Relaxed crystal structures

LaSbTe (P21/m), relaxed in optB86b-vdW:
{"group": "P2_1/m", "cell": {"a": 4.399, "b": 4.397, "c": 9.58, "beta": 90.49}, "sites": [["Sb", "2e", 0.732, 0.25, 0.001], ["La", "2e", 0.244, 0.25, 0.2781], ["Te", "2e", 0.2526, 0.25, 0.6277]]}

Mg3Sb2 (P-3m1), relaxed in optB86b-vdW:
{"group": "P-3m1", "cell": {"a": 4.573, "c": 7.215}, "sites": [["Mg", "1a", 0, 0, 0], ["Mg", "2d", "1/3", "2/3", 0.6327], ["Sb", "2d", "1/3", "2/3", 0.2256]]}

Mg3Bi2Sb2 (R-3m), relaxed in optB86b-vdW:
{"group": "R-3m", "cell": {"a": 4.559, "c": 37.612}, "sites": [["Mg", "3a", 0, 0, 0], ["Sb", "6c", 0, 0, 0.3778], ["Mg", "6c", 0, 0, 0.2675], ["Bi", "6c", 0, 0, 0.1872]]}

Mg4BiSb2Te (R-3m), relaxed in optB86b-vdW:
{"group": "R-3m", "cell": {"a": 4.58, "c": 76.998}, "sites": [["Mg", "6c", 0, 0, 0.3209], ["Sb", "6c", 0, 0, 0.3591], ["Mg", "6c", 0, 0, 0.0469], ["Sb", "6c", 0, 0, 0.265], ["Mg", "6c", 0, 0, 0.4143], ["Mg", "6c", 0, 0, 0.2263], ["Te", "6c", 0, 0, 0.4519], ["Bi", "6c", 0, 0, 0.177]]}

CaMg3BiSb2Te (R-3m), relaxed in optB86b-vdW:
{"group": "R-3m", "cell": {"a": 4.639, "c": 78.108}, "sites": [["Mg", "6c", 0, 0, 0.3207], ["Sb", "6c", 0, 0, 0.3581], ["Ca", "6c", 0, 0, 0.0481], ["Sb", "6c", 0, 0, 0.2618], ["Mg", "6c", 0, 0, 0.4164], ["Mg", "6c", 0, 0, 0.2238], ["Te", "6c", 0, 0, 0.4534], ["Bi", "6c", 0, 0, 0.1767]]}

BaMgPbSb (P-3m1), relaxed in optB86b-vdW:
{"group": "P-3m1", "cell": {"a": 4.84, "c": 13.399}, "sites": [["Mg", "2d", "1/3", "2/3", 0.0765], ["Sb", "2d", "2/3", "1/3", 0.1406], ["Ba", "2c", 0, 0, 0.2989], ["Pb", "2d", "1/3", "2/3", 0.4525]]}

Ba2Mg3PbSb3 (P-3m1), relaxed in r2SCAN:
{"group": "P-3m1", "cell": {"a": 4.815, "c": 30.012}, "sites": [["Mg", "2d", "1/3", "2/3", 0.0336], ["Sb", "2d", "2/3", "1/3", 0.0627], ["Ba", "2c", 0, 0, 0.136], ["Sb", "2d", "1/3", "2/3", 0.2094], ["Mg", "2d", "2/3", "1/3", 0.2383], ["Mg", "2d", "1/3", "2/3", 0.3058], ["Sb", "2d", "2/3", "1/3", 0.3347], ["Ba", "2c", 0, 0, 0.4077], ["Pb", "2d", "1/3", "2/3", 0.4793]]}

BaMg3BiSb2Te (P-3m1), relaxed in optB86b-vdW:
{"group": "P-3m1", "cell": {"a": 4.703, "c": 27.722}, "sites": [["Mg", "2d", "1/3", "2/3", 0.0361], ["Sb", "2d", "2/3", "1/3", 0.0689], ["Ba", "2c", 0, 0, 0.1476], ["Sb", "2d", "1/3", "2/3", 0.2268], ["Mg", "2d", "2/3", "1/3", 0.258], ["Mg", "2d", "1/3", "2/3", 0.3335], ["Te", "2d", "2/3", "1/3", 0.3619], ["Bi", "2d", "1/3", "2/3", 0.4718]]}

CaZn3BiSb2Te (P-3m1), relaxed in r2SCAN:
{"group": "P-3m1", "cell": {"a": 4.399, "c": 27.404}, "sites": [["Zn", "2d", "1/3", "2/3", 0.0356], ["Sb", "2d", "2/3", "1/3", 0.0661], ["Ca", "2c", 0, 0, 0.137], ["Sb", "2d", "1/3", "2/3", 0.208], ["Zn", "2d", "2/3", "1/3", 0.2385], ["Zn", "2d", "1/3", "2/3", 0.3095], ["Te", "2d", "2/3", "1/3", 0.3411], ["Bi", "2d", "1/3", "2/3", 0.4694]]}

Ba2Mg3SnSb3 (P-3m1), relaxed in r2SCAN:
{"group": "P-3m1", "cell": {"a": 4.776, "c": 30.131}, "sites": [["Mg", "2d", "1/3", "2/3", 0.0335], ["Sb", "2d", "2/3", "1/3", 0.0626], ["Ba", "2c", 0, 0, 0.1361], ["Sb", "2d", "1/3", "2/3", 0.2096], ["Mg", "2d", "2/3", "1/3", 0.2387], ["Mg", "2d", "1/3", "2/3", 0.3058], ["Sb", "2d", "2/3", "1/3", 0.3348], ["Ba", "2c", 0, 0, 0.4081], ["Sn", "2d", "1/3", "2/3", 0.4812]]}

Ba2CaMg2PbSb3 (P-3m1), relaxed in r2SCAN:
{"group": "P-3m1", "cell": {"a": 4.922, "c": 30.298}, "sites": [["Ca", "2d", "1/3", "2/3", 0.0373], ["Sb", "2d", "2/3", "1/3", 0.0719], ["Ba", "2c", 0, 0, 0.1448], ["Sb", "2d", "1/3", "2/3", 0.2161], ["Mg", "2d", "2/3", "1/3", 0.2442], ["Mg", "2d", "1/3", "2/3", 0.3114], ["Sb", "2d", "2/3", "1/3", 0.3394], ["Ba", "2c", 0, 0, 0.4103], ["Pb", "2d", "1/3", "2/3", 0.4796]]}

Na2Li2Ba5Pb2Sb4 (P-3m1), relaxed in r2SCAN:
{"group": "P-3m1", "cell": {"a": 5.082, "c": 23.176}, "sites": [["Ba", "1a", 0, 0, 0], ["Sb", "2d", "1/3", "2/3", 0.0974], ["Na", "2d", "2/3", "1/3", 0.0976], ["Ba", "2c", 0, 0, 0.1954], ["Sb", "2d", "2/3", "1/3", 0.2914], ["Li", "2d", "1/3", "2/3", 0.2942], ["Ba", "2c", 0, 0, 0.3884], ["Pb", "2d", "1/3", "2/3", 0.4733]]}

Na4Ba5Pb2Sb4 (P-3m1), relaxed in optB86b-vdW:
{"group": "P-3m1", "cell": {"a": 5.205, "c": 22.12}, "sites": [["Ba", "1a", 0, 0, 0], ["Sb", "2d", "1/3", "2/3", 0.0975], ["Na", "2d", "2/3", "1/3", 0.0985], ["Ba", "2c", 0, 0, 0.195], ["Sb", "2d", "2/3", "1/3", 0.2914], ["Na", "2d", "1/3", "2/3", 0.2929], ["Ba", "2c", 0, 0, 0.391], ["Pb", "2d", "1/3", "2/3", 0.4724]]}
